Relaxed structures from a DFT study of Co on Se's site in free-standing monolayer 2H-WSe2

They can include metastable forms and reference structures, such as a clean host or a free molecule. Learned potentials proposed many of the starting structures, and made any amorphous part.

A slab (CoSe71W36, net moment 1 μB), relaxed in HSE06:
108
Lattice="19.7233 0 0 -9.8616 17.0809 0 0 0 19" pbc="T T F"
Se -0.01 1.893 7.769
Se 3.285 1.903 7.836
Se 16.424 1.902 7.824
Se 1.647 4.74 7.837
Se -1.656 4.77 7.809
Se -8.201 16.108 7.807
Se 8.215 16.12 7.823
Se 6.57 1.903 7.888
Se 9.86 1.901 7.899
Se 13.147 1.902 7.886
Se 4.927 4.742 7.888
Se 8.214 4.744 7.899
Se 11.5 4.744 7.896
Se 14.786 4.747 7.878
Se -3.293 7.596 7.877
Se 0.002 7.602 7.869
Se 3.29 7.585 7.887
Se 6.572 7.588 7.899
Se 9.858 7.589 7.9
Se 13.145 7.592 7.891
Se -4.932 10.437 7.889
Se -1.642 10.443 7.883
Se 1.648 10.441 7.888
Se 4.933 10.435 7.897
Se 8.216 10.434 7.895
Se 11.504 10.434 7.89
Se -6.573 13.277 7.876
Se -3.282 13.283 7.882
Se 0.005 13.288 7.89
Se 3.291 13.285 7.89
Se 6.577 13.281 7.884
Se 9.861 13.278 7.876
Se -4.92 16.127 7.868
Se -1.638 16.135 7.888
Se 1.646 16.135 7.891
Se 4.932 16.133 7.88
W 0.032 0.012 9.432
W -1.617 2.868 9.435
W 3.268 0.001 9.498
W 6.571 0.002 9.542
W 13.157 0.006 9.546
W 16.467 0.018 9.505
W 1.583 2.812 9.464
W 4.906 2.84 9.538
W 14.811 2.847 9.53
W -3.276 5.686 9.525
W -0.008 5.676 9.5
W 3.269 5.675 9.538
W -4.93 8.538 9.549
W -1.645 8.538 9.537
W 1.643 8.536 9.542
W -6.576 11.389 9.548
W -3.286 11.388 9.547
W 0.002 11.386 9.548
W 9.863 11.388 9.549
W -8.219 14.247 9.523
W -4.933 14.233 9.536
W -1.643 14.236 9.548
W 4.94 14.238 9.545
W 8.227 14.25 9.528
W 9.864 0 9.555
W 8.21 2.845 9.558
W 11.511 2.847 9.557
W 6.566 5.689 9.558
W 9.859 5.691 9.561
W 13.15 5.694 9.551
W 4.926 8.534 9.557
W 8.215 8.539 9.56
W 11.505 8.54 9.556
W 3.289 11.388 9.554
W 6.577 11.391 9.555
W 1.649 14.237 9.552
Co 0.007 1.9 11.231
Se 3.205 1.88 11.165
Se 6.549 1.894 11.207
Se 9.862 1.897 11.216
Se 13.175 1.902 11.207
Se 16.52 1.91 11.159
Se -1.61 4.7 11.166
Se 1.588 4.682 11.166
Se 4.908 4.731 11.207
Se 8.21 4.741 11.221
Se 11.511 4.744 11.218
Se 14.809 4.74 11.196
Se -3.278 7.576 11.198
Se -0.003 7.566 11.183
Se 3.272 7.571 11.207
Se 6.567 7.587 11.22
Se 9.861 7.591 11.221
Se 13.154 7.59 11.214
Se -4.93 10.439 11.208
Se -1.643 10.432 11.205
Se 1.642 10.432 11.209
Se 4.931 10.438 11.215
Se 8.22 10.444 11.217
Se 11.506 10.444 11.214
Se -6.583 13.3 11.197
Se -3.293 13.289 11.205
Se 0.001 13.286 11.209
Se 3.297 13.292 11.212
Se 6.591 13.305 11.205
Se 9.866 13.302 11.194
Se -4.954 16.141 11.182
Se -1.65 16.134 11.209
Se 1.654 16.136 11.212
Se -8.24 16.183 11.164
Se 4.965 16.151 11.187
Se 8.271 16.198 11.158

A slab (CoSe71W36, net moment 3 μB), relaxed in HSE06:
108
Lattice="19.7233 0 0 -9.8616 17.0809 0 0 0 19" pbc="T T F"
Se -0.019 1.886 7.719
Se 3.263 1.909 7.837
Se 16.426 1.905 7.805
Se 1.642 4.718 7.837
Se -1.66 4.791 7.778
Se 0.006 7.609 7.85
Se -8.187 16.094 7.779
Se -4.913 16.128 7.85
Se 8.22 16.119 7.805
Se 6.562 1.906 7.883
Se 9.857 1.904 7.891
Se 13.149 1.907 7.874
Se 4.919 4.738 7.888
Se 8.207 4.743 7.897
Se 11.495 4.745 7.888
Se 14.78 4.749 7.86
Se -3.296 7.605 7.857
Se 3.288 7.576 7.882
Se 6.568 7.582 7.897
Se 9.852 7.586 7.893
Se 13.14 7.592 7.878
Se -4.931 10.438 7.871
Se -1.639 10.447 7.865
Se 1.653 10.442 7.876
Se 4.934 10.431 7.891
Se 8.213 10.429 7.888
Se 11.501 10.43 7.878
Se -6.567 13.27 7.857
Se -3.277 13.284 7.865
Se 0.009 13.29 7.876
Se 3.295 13.285 7.879
Se 6.582 13.281 7.874
Se 9.86 13.272 7.86
Se -1.635 16.138 7.876
Se 1.648 16.138 7.879
Se 4.933 16.133 7.86
W 0.061 0.015 9.393
W -1.6 2.892 9.393
W 6.571 0 9.531
W 9.865 0.002 9.544
W 13.163 0.007 9.531
W 16.469 0.018 9.483
W 1.536 2.784 9.46
W 4.894 2.836 9.536
W 11.511 2.848 9.547
W 14.818 2.852 9.512
W -3.28 5.694 9.501
W -0.018 5.682 9.479
W 3.26 5.667 9.536
W 13.149 5.694 9.538
W -4.931 8.54 9.532
W -1.644 8.542 9.517
W 1.642 8.537 9.531
W 11.503 8.539 9.546
W -6.574 11.387 9.532
W -3.285 11.389 9.529
W 0.004 11.388 9.533
W 3.291 11.389 9.544
W 6.578 11.391 9.547
W 9.863 11.386 9.538
W -8.214 14.24 9.501
W -4.93 14.232 9.517
W -1.641 14.236 9.533
W 1.652 14.239 9.539
W 4.944 14.242 9.531
W 8.235 14.253 9.512
W -6.594 17.071 9.48
W 8.205 2.844 9.553
W 6.559 5.684 9.558
W 9.855 5.69 9.556
W 4.922 8.53 9.553
W 8.212 8.536 9.556
Se 16.548 1.915 11.132
Se -1.614 4.713 11.143
Se -8.231 16.173 11.143
Se 8.289 16.219 11.132
Se 3.181 1.867 11.153
Se 6.542 1.889 11.2
Se 9.862 1.897 11.208
Se 13.184 1.904 11.192
Se 1.564 4.668 11.153
Se 4.897 4.725 11.206
Se 8.207 4.738 11.217
Se 11.512 4.744 11.209
Se 14.813 4.743 11.178
Se -3.278 7.58 11.179
Se -0.007 7.568 11.167
Se 3.264 7.567 11.2
Se 6.563 7.585 11.217
Se 9.861 7.591 11.214
Se 13.155 7.591 11.201
Se -4.928 10.44 11.192
Se -1.642 10.433 11.188
Se 1.642 10.434 11.197
Se 4.93 10.439 11.208
Se 8.221 10.444 11.209
Se 11.508 10.444 11.201
Se -6.58 13.299 11.179
Se -3.291 13.288 11.188
Se 0.004 13.287 11.195
Se 3.301 13.295 11.199
Se 6.597 13.312 11.192
Se 9.871 13.304 11.178
Se -4.954 16.137 11.167
Se -1.648 16.132 11.197
Se 1.659 16.138 11.199
Se 4.973 16.156 11.171
Co -0.156 1.808 11.281

A slab (CoSe71W36, charge +2, net moment 1 μB), relaxed in HSE06:
108
Lattice="19.7233 0 0 -9.8616 17.0809 0 0 0 19" pbc="T T F"
Se 0.004 1.894 7.676
Se 3.286 1.913 7.779
Se 6.572 1.909 7.848
Se 13.154 1.908 7.848
Se 16.449 1.917 7.79
Se -1.655 4.731 7.792
Se 1.655 4.745 7.781
Se 4.935 4.742 7.841
Se 14.794 4.742 7.845
Se -3.29 7.584 7.846
Se -0.002 7.594 7.823
Se 3.29 7.588 7.84
Se -1.651 10.438 7.845
Se 1.647 10.44 7.843
Se -6.587 13.283 7.844
Se -3.29 13.285 7.847
Se -0.002 13.284 7.846
Se 3.285 13.285 7.843
Se 6.581 13.282 7.837
Se 9.864 13.278 7.843
Se -8.226 16.123 7.776
Se -4.93 16.128 7.831
Se -1.646 16.137 7.845
Se 1.643 16.139 7.844
Se 4.928 16.129 7.827
Se 8.222 16.122 7.776
Se 9.863 1.902 7.858
Se 8.218 4.747 7.859
Se 11.509 4.748 7.861
Se 6.58 7.591 7.858
Se 9.864 7.587 7.865
Se 13.145 7.589 7.862
Se -4.936 10.432 7.857
Se 4.936 10.433 7.851
Se 8.218 10.435 7.857
Se 11.507 10.436 7.859
W -0.001 0.062 9.383
W -1.563 2.803 9.41
W 1.582 2.813 9.39
W 3.253 0.023 9.455
W 6.564 0.007 9.502
W 13.159 0.004 9.501
W 16.466 0.021 9.454
W 4.899 2.843 9.496
W 14.824 2.843 9.499
W 8.214 2.85 9.52
W 11.512 2.851 9.52
W -3.276 5.673 9.499
W 0 5.663 9.456
W 3.28 5.678 9.492
W 6.567 5.69 9.519
W 9.862 5.688 9.528
W 13.16 5.688 9.523
W -1.638 8.53 9.501
W 1.639 8.531 9.498
W 4.926 8.532 9.515
W 8.221 8.541 9.525
W 11.504 8.542 9.527
W 14.795 8.53 9.52
W -6.577 11.395 9.52
W -3.293 11.388 9.513
W -0.002 11.381 9.506
W 3.292 11.387 9.509
W 6.575 11.396 9.515
W 9.861 11.387 9.518
W -4.945 14.234 9.502
W -1.645 14.24 9.508
W 1.643 14.241 9.506
W 4.941 14.234 9.497
W -8.231 14.261 9.495
W 8.226 14.253 9.49
W -0.002 17.078 9.513
Se 3.188 1.891 11.125
Se 16.534 1.889 11.127
Se -1.591 4.672 11.123
Se 1.599 4.68 11.113
Se 0.002 7.555 11.147
Se -4.967 16.15 11.143
Se 4.965 16.146 11.141
Se -8.26 16.221 11.121
Se 8.253 16.205 11.111
Se 6.546 1.9 11.168
Se 9.863 1.894 11.179
Se 13.177 1.896 11.168
Se 4.911 4.733 11.168
Se 8.209 4.742 11.188
Se 11.514 4.742 11.189
Se 14.815 4.73 11.174
Se -3.269 7.57 11.17
Se 3.271 7.571 11.165
Se 6.569 7.59 11.183
Se 9.862 7.589 11.191
Se 13.153 7.588 11.187
Se -4.93 10.436 11.18
Se -1.645 10.429 11.169
Se 1.645 10.43 11.166
Se 4.93 10.436 11.175
Se 8.214 10.446 11.184
Se 11.506 10.447 11.187
Se -6.592 13.31 11.17
Se -3.294 13.294 11.17
Se 0 13.283 11.168
Se 3.293 13.292 11.166
Se 6.587 13.308 11.166
Se 9.859 13.304 11.164
Se -1.657 16.137 11.172
Se 1.654 16.137 11.171
Co 0.076 1.841 11.324

A slab (CoSe71W36, charge -1, net moment 2 μB), relaxed in r2SCAN+rVV10:
108
Lattice="19.7951 0 0 -9.8975 17.143 0 0 0 19" pbc="T T F"
Se -0.031 1.886 7.773
Se 16.484 1.914 7.827
Se -1.669 4.844 7.765
Se -8.186 16.132 7.765
Se 8.25 16.175 7.827
Se 3.271 1.903 7.859
Se 6.584 1.907 7.895
Se 9.892 1.908 7.906
Se 13.194 1.911 7.887
Se 1.635 4.738 7.858
Se 4.925 4.748 7.905
Se 8.229 4.756 7.91
Se 11.532 4.76 7.898
Se 14.831 4.769 7.867
Se -3.309 7.647 7.86
Se 0.007 7.648 7.857
Se 3.295 7.604 7.895
Se 6.584 7.605 7.91
Se 9.883 7.61 7.903
Se 13.186 7.621 7.882
Se -4.944 10.479 7.875
Se -1.639 10.493 7.873
Se 1.663 10.487 7.89
Se 4.949 10.469 7.906
Se 8.239 10.463 7.898
Se 11.544 10.465 7.882
Se -6.579 13.31 7.86
Se -3.279 13.334 7.873
Se 0.018 13.343 7.891
Se 3.313 13.34 7.898
Se 6.603 13.327 7.887
Se 9.897 13.316 7.866
Se -4.92 16.181 7.857
Se -1.634 16.196 7.89
Se 1.662 16.198 7.898
Se 4.966 16.2 7.891
W -1.64 2.972 9.415
W -9.793 17.093 9.415
W 16.541 0.025 9.515
W 1.534 2.791 9.508
W 14.862 2.866 9.526
W -3.292 5.733 9.506
W -0.037 5.726 9.495
W 13.193 5.719 9.546
W -4.951 8.577 9.54
W -1.65 8.584 9.528
W 1.647 8.575 9.547
W -6.594 11.423 9.54
W -3.291 11.433 9.54
W 0.007 11.435 9.55
W 9.9 11.422 9.546
W -8.228 14.282 9.506
W -4.937 14.278 9.528
W -1.64 14.288 9.55
W 8.263 14.294 9.526
W -6.607 17.104 9.495
W -3.297 17.138 9.547
W 9.906 0.001 9.563
W 13.214 0.011 9.556
W 4.91 2.835 9.552
W 8.232 2.85 9.57
W 11.551 2.857 9.563
W 3.261 5.692 9.552
W 6.575 5.701 9.574
W 9.886 5.708 9.569
W 4.935 8.561 9.57
W 8.237 8.564 9.569
W 11.543 8.569 9.554
W 3.305 11.435 9.563
W 6.601 11.432 9.563
W 1.664 14.294 9.561
W 4.967 14.294 9.556
Co -0.172 1.805 11.016
Se 3.191 1.858 11.176
Se 6.564 1.892 11.221
Se 9.898 1.905 11.228
Se 13.231 1.917 11.215
Se 16.599 1.951 11.158
Se 1.555 4.692 11.176
Se 4.902 4.735 11.223
Se -1.635 4.763 11.175
Se 8.232 4.753 11.235
Se 11.553 4.764 11.223
Se 14.866 4.771 11.186
Se -3.293 7.619 11.191
Se -0.011 7.61 11.187
Se 3.271 7.595 11.221
Se 6.583 7.609 11.235
Se 9.895 7.617 11.227
Se 13.202 7.621 11.212
Se -4.943 10.479 11.205
Se -1.647 10.476 11.205
Se 1.649 10.476 11.218
Se 4.949 10.476 11.228
Se 8.253 10.48 11.223
Se 11.552 10.479 11.212
Se -6.595 13.338 11.191
Se -3.297 13.335 11.205
Se 0.007 13.337 11.217
Se 3.317 13.346 11.225
Se 9.915 13.345 11.186
Se 6.626 13.356 11.215
Se -8.239 16.202 11.175
Se -4.962 16.185 11.187
Se -1.649 16.19 11.218
Se 1.67 16.2 11.225
Se 5 16.22 11.199
Se 8.34 16.256 11.158

A slab (CoSe71W36, charge -1), relaxed in r2SCAN+rVV10:
108
Lattice="19.7951 0 0 -9.8975 17.143 0 0 0 19" pbc="T T F"
Se 0.001 1.905 7.755
Se 3.318 1.907 7.831
Se 16.48 1.908 7.832
Se -1.66 4.776 7.832
Se 1.661 4.776 7.831
Se -8.241 16.175 7.832
Se 8.242 16.174 7.832
Se 6.604 1.906 7.897
Se 9.898 1.906 7.913
Se 13.192 1.906 7.897
Se 4.953 4.764 7.896
Se 8.25 4.762 7.914
Se 11.546 4.762 7.914
Se 14.843 4.764 7.896
Se -3.302 7.623 7.897
Se 0 7.628 7.885
Se 3.303 7.623 7.897
Se 6.6 7.621 7.914
Se 9.898 7.619 7.92
Se 13.196 7.621 7.914
Se -4.949 10.476 7.913
Se -1.65 10.48 7.905
Se 1.651 10.479 7.904
Se 4.95 10.476 7.913
Se 8.248 10.475 7.914
Se 11.548 10.475 7.914
Se -6.597 13.329 7.897
Se -3.297 13.332 7.905
Se 0 13.334 7.908
Se 3.298 13.331 7.904
Se 6.597 13.329 7.897
Se 9.898 13.33 7.896
Se -4.941 16.186 7.885
Se -1.646 16.19 7.904
Se 1.647 16.19 7.905
Se 4.942 16.186 7.885
W 0 0.044 9.463
W 3.285 0.009 9.519
W 16.511 0.008 9.519
W -1.61 2.835 9.463
W 1.613 2.836 9.462
W 4.935 2.85 9.543
W 14.861 2.85 9.543
W -3.285 5.706 9.543
W 0 5.698 9.519
W 3.286 5.706 9.543
W -8.248 14.302 9.543
W 8.249 14.302 9.543
W 6.595 0.002 9.56
W 13.201 0.002 9.56
W 8.243 2.855 9.575
W 11.554 2.855 9.575
W 6.595 5.712 9.572
W 9.898 5.712 9.582
W 13.201 5.712 9.573
W -4.943 8.568 9.575
W -1.649 8.568 9.56
W 1.65 8.568 9.56
W 4.944 8.568 9.575
W 8.247 8.573 9.582
W 11.549 8.573 9.582
W -6.599 11.435 9.575
W -3.297 11.43 9.573
W 0 11.427 9.571
W 3.298 11.43 9.573
W 6.599 11.435 9.575
W 9.898 11.433 9.573
W -4.952 14.288 9.56
W -1.651 14.287 9.571
W 1.652 14.287 9.571
W 4.952 14.288 9.56
W 0.001 17.141 9.573
Co 0.002 1.905 10.983
Se 3.217 1.904 11.179
Se 6.572 1.904 11.226
Se 9.898 1.903 11.237
Se 13.224 1.904 11.226
Se 16.579 1.904 11.18
Se -1.607 4.692 11.18
Se 1.608 4.691 11.179
Se 4.926 4.749 11.216
Se 14.869 4.749 11.216
Se 8.241 4.758 11.241
Se 11.555 4.758 11.241
Se -3.285 7.597 11.226
Se 0 7.589 11.207
Se 3.286 7.596 11.226
Se 6.591 7.615 11.241
Se 9.898 7.619 11.245
Se 13.205 7.615 11.241
Se -4.946 10.478 11.237
Se -1.647 10.468 11.233
Se 1.648 10.468 11.232
Se 4.947 10.477 11.237
Se 8.248 10.485 11.241
Se 11.547 10.485 11.241
Se -3.305 13.34 11.233
Se 0 13.334 11.234
Se 3.306 13.339 11.233
Se -6.611 13.357 11.226
Se 6.611 13.357 11.226
Se 9.898 13.36 11.216
Se -4.974 16.206 11.207
Se -1.657 16.194 11.233
Se 1.658 16.194 11.233
Se 4.975 16.206 11.207
Se -8.288 16.263 11.18
Se 8.288 16.262 11.18

A slab (CoSe71W36, charge -1, net moment 4 μB), relaxed in r2SCAN+rVV10:
108
Lattice="19.7951 0 0 -9.8975 17.143 0 0 0 19" pbc="T T F"
Se 0.001 1.904 7.823
Se 3.331 1.89 7.802
Se 16.465 1.89 7.8
Se -1.653 4.796 7.8
Se 1.653 4.795 7.801
Se -8.22 16.17 7.802
Se 8.22 16.171 7.801
Se 6.607 1.904 7.86
Se 9.898 1.904 7.871
Se 13.188 1.904 7.859
Se 4.952 4.763 7.859
Se 8.25 4.761 7.87
Se 11.546 4.761 7.87
Se 14.844 4.763 7.859
Se -3.303 7.627 7.859
Se 0 7.632 7.857
Se 3.303 7.627 7.859
Se 6.599 7.62 7.87
Se 9.898 7.619 7.875
Se 13.197 7.621 7.87
Se -4.948 10.477 7.871
Se -1.649 10.482 7.866
Se 1.65 10.481 7.866
Se 4.948 10.476 7.871
Se 8.247 10.475 7.87
Se 11.549 10.475 7.87
Se -6.593 13.326 7.86
Se -3.294 13.331 7.866
Se 0 13.333 7.87
Se 3.295 13.33 7.866
Se 6.594 13.326 7.859
Se 9.898 13.33 7.859
Se -4.937 16.184 7.857
Se -1.645 16.188 7.866
Se 1.645 16.188 7.866
Se 4.938 16.184 7.857
W 1.695 2.883 9.443
W 18.1 2.884 9.441
W 9.897 17.091 9.443
W 3.292 0.004 9.494
W 6.603 0 9.525
W 13.193 0 9.525
W 16.504 0.005 9.493
W 4.944 2.846 9.511
W 14.852 2.846 9.51
W 8.247 2.855 9.533
W 11.549 2.855 9.533
W -3.286 5.715 9.51
W 0 5.705 9.493
W 3.287 5.715 9.511
W 6.597 5.713 9.53
W 9.898 5.712 9.537
W 13.198 5.713 9.529
W -4.946 8.571 9.533
W -1.651 8.575 9.525
W 1.652 8.575 9.525
W 4.947 8.571 9.533
W 8.247 8.572 9.537
W 11.549 8.572 9.537
W -6.597 11.431 9.534
W -3.296 11.43 9.534
W 0 11.428 9.533
W 3.297 11.43 9.534
W 6.598 11.431 9.533
W 9.898 11.43 9.53
W -8.24 14.296 9.511
W -4.946 14.282 9.525
W -1.649 14.286 9.533
W 1.65 14.286 9.533
W 4.947 14.282 9.525
W 8.241 14.296 9.511
W 0 17.14 9.534
Co -0.003 1.906 10.971
Se 3.255 1.901 11.166
Se 6.585 1.903 11.19
Se 9.898 1.903 11.197
Se 13.212 1.904 11.189
Se 16.542 1.902 11.164
Se -1.624 4.724 11.164
Se 1.625 4.725 11.165
Se 4.934 4.753 11.176
Se 8.243 4.76 11.198
Se 11.553 4.76 11.198
Se 14.862 4.753 11.175
Se -3.291 7.607 11.189
Se 0 7.601 11.172
Se 3.292 7.607 11.189
Se 6.594 7.615 11.198
Se 9.898 7.619 11.2
Se 13.201 7.615 11.198
Se -4.947 10.477 11.198
Se -1.648 10.472 11.197
Se 1.649 10.472 11.197
Se 4.948 10.477 11.197
Se 8.249 10.481 11.198
Se 11.547 10.481 11.198
Se -6.604 13.346 11.19
Se -3.301 13.336 11.197
Se 0 13.333 11.198
Se 3.302 13.336 11.197
Se 6.605 13.346 11.189
Se 9.898 13.351 11.176
Se -8.267 16.231 11.165
Se -4.963 16.199 11.173
Se -1.653 16.191 11.197
Se 1.654 16.191 11.197
Se 4.964 16.199 11.172
Se 8.268 16.23 11.165

A slab (CoSe71W36, charge -1), relaxed in HSE06:
108
Lattice="19.7233 0 0 -9.8616 17.0809 0 0 0 19" pbc="T T F"
Se 0 1.898 7.772
Se 3.307 1.896 7.821
Se 16.417 1.896 7.822
Se -1.652 4.762 7.822
Se 1.651 4.762 7.822
Se -8.206 16.116 7.821
Se 8.208 16.116 7.821
Se 6.579 1.899 7.888
Se 9.861 1.899 7.903
Se 13.144 1.899 7.887
Se 4.932 4.746 7.887
Se 8.219 4.745 7.904
Se 11.504 4.745 7.904
Se 14.79 4.746 7.886
Se -3.29 7.595 7.888
Se 0 7.601 7.877
Se 3.291 7.595 7.889
Se 6.575 7.592 7.905
Se 9.862 7.591 7.911
Se 13.148 7.593 7.904
Se -4.932 10.438 7.904
Se -1.644 10.441 7.895
Se 1.645 10.442 7.895
Se 4.932 10.438 7.904
Se 8.217 10.437 7.905
Se 11.506 10.437 7.905
Se -6.573 13.28 7.888
Se -3.284 13.282 7.895
Se 0 13.285 7.899
Se 3.285 13.282 7.895
Se 6.574 13.28 7.888
Se 9.862 13.282 7.887
Se -4.922 16.126 7.876
Se -1.64 16.131 7.895
Se 1.64 16.131 7.894
Se 4.922 16.127 7.876
W 0.002 0.026 9.446
W -1.621 2.834 9.447
W 1.621 2.833 9.447
W 3.274 0.008 9.504
W 6.572 0.001 9.547
W 13.151 0.001 9.546
W 16.45 0.008 9.504
W 4.915 2.839 9.531
W 14.808 2.839 9.53
W -3.273 5.684 9.531
W -0.001 5.677 9.505
W 3.272 5.684 9.531
W -1.644 8.537 9.547
W 1.644 8.538 9.548
W -4.933 14.234 9.547
W 4.934 14.235 9.547
W -8.219 14.251 9.53
W 8.219 14.252 9.531
W 8.212 2.844 9.561
W 11.51 2.844 9.561
W 6.57 5.691 9.56
W 9.861 5.691 9.568
W 13.153 5.691 9.559
W -4.926 8.537 9.561
W 4.926 8.537 9.562
W 8.216 8.541 9.569
W 11.507 8.541 9.568
W -6.575 11.393 9.562
W -3.285 11.388 9.56
W 0 11.385 9.558
W 3.286 11.388 9.56
W 6.575 11.393 9.562
W 9.862 11.392 9.559
W -1.645 14.234 9.558
W 1.645 14.235 9.558
W 0 17.079 9.559
Co 0.005 1.896 11.026
Se 3.207 1.895 11.164
Se 6.548 1.897 11.209
Se 9.861 1.896 11.22
Se 13.175 1.897 11.208
Se 16.515 1.895 11.163
Se -1.603 4.677 11.164
Se 1.601 4.676 11.164
Se 4.907 4.731 11.199
Se 8.21 4.74 11.224
Se 11.513 4.74 11.223
Se 14.815 4.731 11.199
Se -3.274 7.569 11.209
Se 0 7.561 11.19
Se 3.273 7.569 11.209
Se 6.567 7.587 11.224
Se 9.862 7.591 11.228
Se 13.156 7.587 11.224
Se -4.929 10.439 11.22
Se -1.642 10.43 11.217
Se 1.642 10.43 11.217
Se 4.93 10.439 11.221
Se 8.218 10.447 11.224
Se 11.505 10.447 11.224
Se -6.587 13.308 11.209
Se -3.293 13.29 11.216
Se 0 13.285 11.218
Se 3.294 13.291 11.216
Se 6.587 13.308 11.209
Se 9.862 13.312 11.199
Se -4.956 16.146 11.189
Se -1.652 16.135 11.216
Se 1.652 16.135 11.216
Se 4.957 16.147 11.189
Se -8.255 16.202 11.163
Se 8.257 16.202 11.163

A slab (CoSe71W36, charge -1, net moment 4 μB), relaxed in HSE06:
108
Lattice="19.7233 0 0 -9.8616 17.0809 0 0 0 19" pbc="T T F"
Se 0 1.898 7.823
Se 3.317 1.887 7.804
Se 16.407 1.888 7.805
Se -1.649 4.775 7.805
Se 1.649 4.776 7.804
Se -8.195 16.112 7.804
Se 8.193 16.112 7.804
Se 6.583 1.897 7.861
Se 9.862 1.897 7.874
Se 13.141 1.897 7.862
Se 4.934 4.747 7.862
Se 8.22 4.744 7.873
Se 11.504 4.744 7.873
Se 14.79 4.746 7.863
Se -3.291 7.598 7.862
Se 0 7.601 7.861
Se 3.291 7.599 7.861
Se 6.575 7.593 7.873
Se 9.862 7.591 7.878
Se 13.148 7.593 7.873
Se -4.93 10.438 7.875
Se -1.644 10.443 7.868
Se 1.643 10.443 7.868
Se 4.93 10.439 7.874
Se 8.217 10.437 7.873
Se 11.506 10.437 7.873
Se -6.57 13.278 7.862
Se -3.284 13.283 7.868
Se 0 13.285 7.873
Se 3.283 13.283 7.868
Se 6.57 13.278 7.861
Se 9.862 13.281 7.862
Se -4.923 16.127 7.86
Se -1.64 16.13 7.868
Se 1.64 16.13 7.868
Se 4.923 16.127 7.861
W 1.68 2.868 9.437
W 18.045 2.866 9.439
W 9.86 17.04 9.437
W 3.274 0.008 9.492
W 6.578 0.001 9.523
W 13.145 0.001 9.524
W 16.449 0.007 9.492
W 4.926 2.836 9.509
W 8.216 2.845 9.532
W 11.508 2.845 9.533
W 14.798 2.836 9.51
W -3.275 5.694 9.51
W 0 5.679 9.492
W 3.276 5.694 9.509
W 6.574 5.693 9.529
W 9.862 5.692 9.536
W 13.149 5.693 9.53
W -4.929 8.539 9.533
W -1.646 8.543 9.524
W 1.646 8.543 9.523
W 4.929 8.539 9.532
W 8.217 8.541 9.536
W 11.507 8.541 9.536
W -6.575 11.39 9.533
W -3.285 11.389 9.533
W 0 11.386 9.532
W 3.284 11.389 9.532
W 6.574 11.39 9.532
W 9.862 11.388 9.529
W -8.212 14.244 9.509
W -4.93 14.231 9.523
W -1.644 14.234 9.532
W 1.644 14.234 9.532
W 4.93 14.231 9.523
W 8.211 14.244 9.509
W 0 17.078 9.533
Co 0.005 1.897 11.106
Se 3.241 1.897 11.158
Se 6.559 1.897 11.185
Se 9.862 1.897 11.193
Se 13.164 1.897 11.185
Se 16.483 1.897 11.159
Se -1.619 4.704 11.159
Se 1.62 4.705 11.158
Se 4.916 4.736 11.171
Se 8.213 4.743 11.194
Se 11.51 4.742 11.194
Se 14.808 4.736 11.172
Se -3.279 7.579 11.185
Se 0 7.571 11.166
Se 3.279 7.579 11.185
Se 6.57 7.588 11.194
Se 9.862 7.591 11.196
Se 13.153 7.588 11.194
Se -4.93 10.439 11.193
Se -1.643 10.434 11.192
Se 1.642 10.434 11.192
Se 4.93 10.439 11.192
Se 8.219 10.444 11.194
Se 11.504 10.444 11.194
Se -6.582 13.299 11.185
Se -3.291 13.289 11.192
Se 0 13.285 11.192
Se 3.291 13.288 11.192
Se 6.581 13.299 11.184
Se 9.861 13.302 11.171
Se -4.949 16.143 11.166
Se -1.648 16.133 11.192
Se 1.648 16.133 11.192
Se 4.949 16.142 11.166
Se -8.242 16.173 11.158
Se 8.24 16.172 11.158
